Relaxed point defects in AlZnBO4 (Pnma)

Each is one defect in a periodic cell, named by the atoms that it adds and removes. Nearby atoms may have rearranged, and its site needn't be the most stable one. Unless it was free, the lattice is the bulk crystal's, which may come from another functional.

One interstitial F atom (Al16B16FO64Zn16, charge -1), loosely relaxed in r2SCAN:
113
Lattice="0 -5.6751 -8.6764 0 5.6751 -8.6764 9.9774 -5.6751 0" pbc="T T T"
O 6.478 -3.053 -16.29
Zn 2.194 -1.437 -15.24
Zn 7.79 -4.258 -15.111
Al 4.974 -2.832 -15.138
O 8.502 -5.87 -14.142
O 0.523 -1.423 -14.072
O 5.559 -1.389 -14.118
O 0.769 1.419 -14.13
O 5.711 -4.259 -14.02
O 3.544 -0.17 -13.995
O 3.555 -2.512 -13.92
B 4.157 -1.356 -13.341
Al 9.976 -5.679 -13.009
Zn 2.848 -4.26 -12.944
Zn 7.181 -1.42 -12.921
B 5.851 -4.258 -12.597
O 6.457 -5.456 -11.973
O 9.433 -4.256 -11.959
O 6.456 -3.059 -11.974
O 9.212 -7.118 -11.899
O 1.463 -3.061 -11.871
O 4.265 -1.371 -11.914
O 1.472 0.217 -11.862
O 1.471 2.62 -11.863
O 4.454 -4.258 -11.832
B 0.847 -4.253 -11.227
B 0.856 1.419 -11.223
Zn 2.167 -1.416 -10.887
Al 5.003 -5.69 -10.803
Al 5 -2.823 -10.804
Al 5.007 0.009 -10.803
Zn 7.791 -4.256 -10.72
B 9.093 -7.124 -10.472
B 9.094 -1.386 -10.471
O 8.435 -5.962 -9.884
O 8.435 -2.549 -9.883
O 8.514 -8.324 -9.822
O 0.79 -4.256 -9.795
O 8.515 -0.185 -9.823
O 0.763 1.419 -9.813
O 5.521 -7.106 -9.741
O 3.505 -5.911 -9.676
O 5.747 -4.256 -9.694
O 3.504 -2.602 -9.675
O 0.51 -1.398 -9.708
O 5.521 -1.409 -9.74
O 3.506 -0.212 -9.669
O 5.786 1.419 -9.693
O 0.511 4.238 -9.708
B 4.106 -7.109 -9.026
B 4.107 -1.405 -9.024
Zn 2.74 1.42 -8.793
Al 9.973 -8.503 -8.665
Al 9.849 -5.631 -8.657
Zn 2.79 -4.255 -8.733
Al 9.85 -2.88 -8.658
Al 9.972 -0.008 -8.665
Zn 7.182 -7.085 -8.558
Zn 7.184 -1.424 -8.558
B 5.843 -4.256 -8.267
B 5.863 1.418 -8.256
O 9.007 -4.254 -7.952
O 9.444 -9.931 -7.621
O 4.176 -7.11 -7.595
O 6.409 -5.464 -7.643
O 6.411 -3.049 -7.643
O 4.178 -1.405 -7.594
O 6.479 0.215 -7.615
O 4.506 1.419 -7.584
O 9.143 -7.122 -7.545
O 1.469 -5.458 -7.514
O 4.416 -4.258 -7.527
O 1.47 -3.053 -7.513
O 9.145 -1.39 -7.546
O 1.317 0.204 -7.546
O 1.321 2.636 -7.547
B 0.865 -4.256 -6.879
B 1.29 1.419 -6.712
Zn 2.191 -1.398 -6.563
Al 4.991 -5.66 -6.476
Al 4.99 -2.856 -6.477
Al 4.975 -0.007 -6.464
Zn 7.833 -4.255 -6.448
F 2.639 1.419 -6.259
B 9.072 -7.11 -6.12
B 9.074 -1.401 -6.12
O 8.501 -8.318 -5.467
O 8.447 -5.935 -5.482
O 8.448 -2.576 -5.481
O 0.527 1.42 -5.485
O 5.784 -4.258 -5.353
O 5.558 -1.45 -5.443
O 0.523 -1.415 -5.394
O 3.546 -2.672 -5.316
O 3.551 -0.331 -5.248
B 4.157 -1.486 -4.666
Al 9.942 -5.661 -4.359
Zn 2.802 -4.26 -4.371
Al 9.941 -2.851 -4.36
Al 9.976 -8.508 -4.333
Zn 7.179 -1.423 -4.245
B 5.873 -4.258 -3.928
O 6.479 -5.454 -3.285
O 9.425 -4.255 -3.268
O 6.478 -3.062 -3.286
O 9.212 -7.068 -3.221
O 4.462 -4.258 -3.176
O 4.264 -1.466 -3.238
O 1.466 0.223 -3.197
Zn 2.167 -1.424 -2.213
Zn 7.784 -4.254 -2.069
Al 5.005 -2.848 -2.129
O 3.506 -2.627 -0.993

One interstitial F atom (Al16B16FO64Zn16, charge +1), loosely relaxed in r2SCAN:
113
Lattice="0 -5.6751 -8.6764 0 5.6751 -8.6764 9.9774 -5.6751 0" pbc="T T T"
O 6.435 -3.044 -16.33
Zn 2.183 -1.375 -15.252
Al 4.933 -2.812 -15.226
Zn 7.786 -4.24 -15.124
O 8.489 -5.894 -14.172
O 5.658 -4.28 -14.149
O 0.545 -1.382 -14.059
O 5.525 -1.425 -14.138
O 0.736 1.45 -14.132
O 3.503 -2.601 -14.027
O 3.514 -0.208 -14.031
B 4.11 -1.403 -13.39
Zn 2.745 -4.225 -13.142
Al 9.955 -5.646 -12.998
Al 0.021 -2.808 -13.014
B 5.709 -4.474 -12.811
O 7.019 -4.554 -12.229
O 6.279 -5.842 -12.115
O 4.217 -1.398 -11.967
O 9.203 -7.075 -11.893
O 4.598 -4.188 -11.933
O 9.479 -4.217 -11.926
O 1.487 -3.033 -11.869
O 1.48 0.246 -11.873
O 1.494 2.646 -11.871
F 6.563 -2.438 -11.639
B 0.873 -4.225 -11.225
B 0.887 1.45 -11.232
Zn 2.174 -1.386 -10.934
Al 4.912 -5.652 -10.77
Al 5 -2.751 -10.809
Al 4.956 0.038 -10.838
B 9.102 -7.085 -10.469
Zn 7.948 -4.178 -10.538
B 9.13 -1.358 -10.459
O 8.488 -8.273 -9.833
O 5.491 -7.068 -9.776
O 8.49 -5.888 -9.81
O 0.767 -4.223 -9.801
O 5.774 -4.244 -9.759
O 8.529 -2.543 -9.772
O 8.506 -0.176 -9.826
O 0.783 1.45 -9.796
O 3.474 -5.861 -9.681
O 3.503 -2.61 -9.714
O 0.528 -1.4 -9.731
O 5.465 -1.346 -9.723
O 3.453 -0.203 -9.713
O 5.734 1.456 -9.732
O 0.557 4.306 -9.725
B 4.081 -7.08 -9.05
B 4.07 -1.386 -9.064
Zn 2.758 1.442 -8.787
Al 9.962 -8.489 -8.678
Al 0.001 -5.637 -8.674
Zn 2.749 -4.212 -8.742
Al 0.011 0.012 -8.669
Al 0.037 2.891 -8.657
Zn 7.173 -7.1 -8.6
Zn 7.173 -1.369 -8.608
B 5.842 -4.242 -8.306
B 5.832 1.443 -8.309
O 6.452 -5.436 -7.669
O 6.438 -3.04 -7.68
O 6.429 0.243 -7.672
O 9.419 -9.903 -7.629
O 4.185 -7.074 -7.629
O 4.436 -4.251 -7.585
O 9.445 -4.225 -7.645
O 4.134 -1.408 -7.637
O 9.233 -1.379 -7.553
O 4.405 1.438 -7.6
O 9.2 -7.079 -7.549
O 1.463 -5.416 -7.514
O 1.453 -3.033 -7.524
O 1.467 0.242 -7.521
O 1.485 2.643 -7.514
B 0.847 -4.226 -6.878
B 0.874 1.441 -6.891
Zn 2.165 -1.407 -6.584
Al 4.915 -0.018 -6.592
Al 4.975 -5.662 -6.509
Zn 7.787 -4.238 -6.495
Al 4.943 -2.834 -6.527
B 9.115 -7.076 -6.125
B 9.144 -1.382 -6.137
O 8.47 -8.251 -5.467
O 8.526 -5.845 -5.51
O 8.546 -2.625 -5.53
O 5.492 -1.415 -5.514
O 0.783 1.442 -5.463
O 5.73 -4.236 -5.389
O 3.481 -2.6 -5.361
O 0.531 -1.4 -5.388
O 3.496 -0.194 -5.354
B 4.089 -1.403 -4.735
Zn 7.204 -6.875 -4.376
Zn 2.771 -4.244 -4.42
Zn 7.205 -1.642 -4.447
Al 9.968 -8.48 -4.32
Al 0.018 0.028 -4.337
B 5.807 -4.228 -3.954
O 6.43 -5.399 -3.315
O 9.446 -4.227 -3.295
O 6.424 -3.039 -3.324
O 4.192 -1.383 -3.3
O 9.235 -7.051 -3.204
O 4.412 -4.225 -3.22
O 1.496 0.263 -3.192
Zn 2.173 -1.4 -2.263
Al 4.959 -2.81 -2.167
Zn 7.777 -4.234 -2.105
O 3.481 -2.582 -1.026

One interstitial F atom (Al16B16FO64Zn16, atomic moments summing to 0.9 μB), loosely relaxed in r2SCAN:
113
Lattice="0 -5.6751 -8.6764 0 5.6751 -8.6764 9.9774 -5.6751 0" pbc="T T T"
O 6.434 -3.059 -16.32
Zn 2.187 -1.386 -15.255
Al 4.941 -2.857 -15.191
Zn 7.747 -4.241 -15.074
O 8.503 -5.888 -14.173
O 5.607 -4.354 -14.158
O 0.544 -1.396 -14.066
O 5.527 -1.445 -14.123
O 0.738 1.443 -14.143
O 3.491 -2.605 -14.02
O 3.521 -0.217 -14.041
B 4.108 -1.413 -13.385
Zn 2.834 -4.243 -13.063
Al 9.975 -5.655 -13.008
Al 0.017 -2.819 -13.019
B 5.877 -4.534 -12.779
O 7.141 -4.017 -12.469
O 6.25 -5.802 -12.114
O 4.193 -1.388 -11.96
O 9.22 -7.08 -11.896
O 4.634 -4.151 -11.915
O 9.522 -4.24 -11.928
O 1.483 -3.041 -11.866
O 1.509 0.234 -11.885
O 1.506 2.64 -11.874
F 6.544 -2.203 -11.469
B 0.866 -4.228 -11.226
B 0.903 1.439 -11.239
Zn 2.177 -1.394 -10.937
Al 4.96 -5.648 -10.816
Al 4.988 -2.75 -10.789
Al 4.952 0.033 -10.83
Zn 7.88 -4.218 -10.682
B 9.104 -7.078 -10.474
B 9.123 -1.391 -10.467
O 8.48 -8.271 -9.836
O 5.501 -7.075 -9.784
O 8.497 -5.879 -9.831
O 0.751 -4.23 -9.802
O 8.539 -2.59 -9.801
O 8.494 -0.204 -9.836
O 0.804 1.438 -9.8
O 3.507 -5.854 -9.691
O 5.798 -4.232 -9.748
O 3.478 -2.609 -9.7
O 0.526 -1.402 -9.732
O 5.412 -1.331 -9.669
O 3.423 -0.198 -9.706
O 5.732 1.45 -9.729
O 0.554 4.294 -9.724
B 4.103 -7.074 -9.054
B 4.04 -1.378 -9.044
Zn 2.756 1.45 -8.78
Al 9.959 -11.325 -8.675
Al 9.952 -8.492 -8.682
Zn 2.754 -4.229 -8.748
Al 0.005 0.022 -8.681
Al 0.025 2.872 -8.67
Zn 7.168 -7.107 -8.604
Zn 7.162 -1.39 -8.628
B 5.857 -4.245 -8.303
B 5.826 1.422 -8.301
O 6.464 -5.444 -7.664
O 6.44 -3.042 -7.667
O 6.42 0.22 -7.676
O 9.405 -9.91 -7.63
O 4.201 -7.081 -7.626
O 9.203 -7.066 -7.561
O 4.443 -4.262 -7.587
O 9.436 -4.227 -7.643
O 4.097 -1.413 -7.617
O 9.215 -1.394 -7.555
O 4.4 1.424 -7.603
O 1.453 -5.426 -7.525
O 1.441 -3.041 -7.532
O 1.457 0.242 -7.519
O 1.476 2.642 -7.516
B 0.835 -4.233 -6.889
B 0.869 1.44 -6.887
Zn 2.167 -1.409 -6.595
Al 4.906 -0.029 -6.563
Al 4.984 -5.679 -6.514
Zn 7.785 -4.225 -6.473
Al 4.938 -2.849 -6.52
B 9.128 -7.064 -6.136
B 9.126 -1.389 -6.135
O 8.496 -8.235 -5.496
O 8.531 -5.841 -5.508
O 8.52 -2.61 -5.507
O 5.466 -1.442 -5.502
O 0.775 1.444 -5.462
O 5.728 -4.251 -5.388
O 3.47 -2.633 -5.371
O 0.541 -1.396 -5.394
O 3.455 -0.228 -5.343
B 4.066 -1.431 -4.73
Zn 7.22 -6.916 -4.37
Zn 2.784 -4.255 -4.423
Zn 7.183 -1.551 -4.379
Al 0 -2.814 -4.328
Al 0.029 0.029 -4.341
B 5.812 -4.229 -3.953
O 6.432 -5.394 -3.323
O 9.439 -4.235 -3.292
O 6.418 -3.037 -3.326
O 4.129 -1.425 -3.295
O 9.246 -7.066 -3.213
O 4.409 -4.234 -3.216
O 1.495 0.261 -3.185
Zn 2.186 -1.403 -2.262
Al 4.952 -2.808 -2.178
Zn 7.763 -4.243 -2.109
O 3.488 -2.578 -1.015
